Relaxed crystal structures

YCl3 (C2/m), relaxed in r2SCAN+D4:
{"group": "C2/m", "cell": {"a": 6.889, "b": 11.888, "c": 6.426, "beta": 110.66}, "sites": [["Y", "4g", 0, 0.1664, 0], ["Cl", "4i", 0.215, 0, 0.2487], ["Cl", "8j", 0.2402, 0.18, 0.758]]}

YCl3 (Cmcm), relaxed in r2SCAN+D4:
{"group": "Cmcm", "cell": {"a": 3.794, "b": 11.973, "c": 8.506}, "sites": [["Y", "4c", 0, 0.2427, 0.25], ["Cl", "4c", 0, 0.5877, 0.25], ["Cl", "8f", 0, 0.1491, 0.5672]]}

YGeCl5 (P21/m), relaxed in r2SCAN+D4:
{"group": "P2_1/m", "cell": {"a": 6.127, "b": 6.956, "c": 9.932, "beta": 114.32}, "sites": [["Y", "2e", 0.1401, 0.25, 0.1216], ["Ge", "2e", 0.7401, 0.25, 0.4763], ["Cl", "4f", 0.1896, 0.0142, 0.9229], ["Cl", "4f", 0.4936, 0.0141, 0.3081], ["Cl", "2e", 0.0531, 0.25, 0.3953]]}

Y2Ge3Cl12 (P-3), relaxed in r2SCAN+D4:
{"group": "P-3", "cell": {"a": 6.453, "c": 13.092}, "sites": [["Ge", "1a", 0, 0, 0], ["Y", "2d", "1/3", "2/3", 0.2141], ["Ge", "2d", "2/3", "1/3", 0.44], ["Cl", "6g", -0.0132, 0.3266, 0.1197], ["Cl", "6g", 0.3465, 0.3417, 0.3529]]}

YGeCl5 (C2/m), relaxed in r2SCAN+D4:
{"group": "C2/m", "cell": {"a": 13.675, "b": 6.873, "c": 11.121, "beta": 125.75}, "sites": [["Y", "4i", 0.1838, 0, 0.1221], ["Ge", "4i", 0.3439, 0, 0.5084], ["Cl", "4g", 0, 0.2451, 0], ["Cl", "4e", 0.25, 0.25, 0], ["Cl", "4i", 0.1331, 0, 0.3428], ["Cl", "8j", 0.3446, 0.238, 0.3555]]}

YGeBr2Cl3 (P21/m), relaxed in r2SCAN+D4:
{"group": "P2_1/m", "cell": {"a": 6.249, "b": 7.095, "c": 10.172, "beta": 113.82}, "sites": [["Y", "2e", 0.1294, 0.25, 0.1171], ["Ge", "2e", 0.7498, 0.25, 0.4724], ["Cl", "4f", 0.1863, 0.0162, 0.9252], ["Br", "4f", 0.4936, 0.0017, 0.305], ["Cl", "2e", 0.0482, 0.25, 0.3846]]}

YSiCl5 (C2/m), relaxed in r2SCAN+D4:
{"group": "C2/m", "cell": {"a": 13.672, "b": 6.888, "c": 11.188, "beta": 125.57}, "sites": [["Y", "4i", 0.1827, 0, 0.1195], ["Si", "4i", 0.3346, 0, 0.4924], ["Cl", "4g", 0, 0.2446, 0], ["Cl", "4e", 0.25, 0.25, 0], ["Cl", "4i", 0.1344, 0, 0.3408], ["Cl", "8j", 0.3422, 0.2329, 0.3556]]}
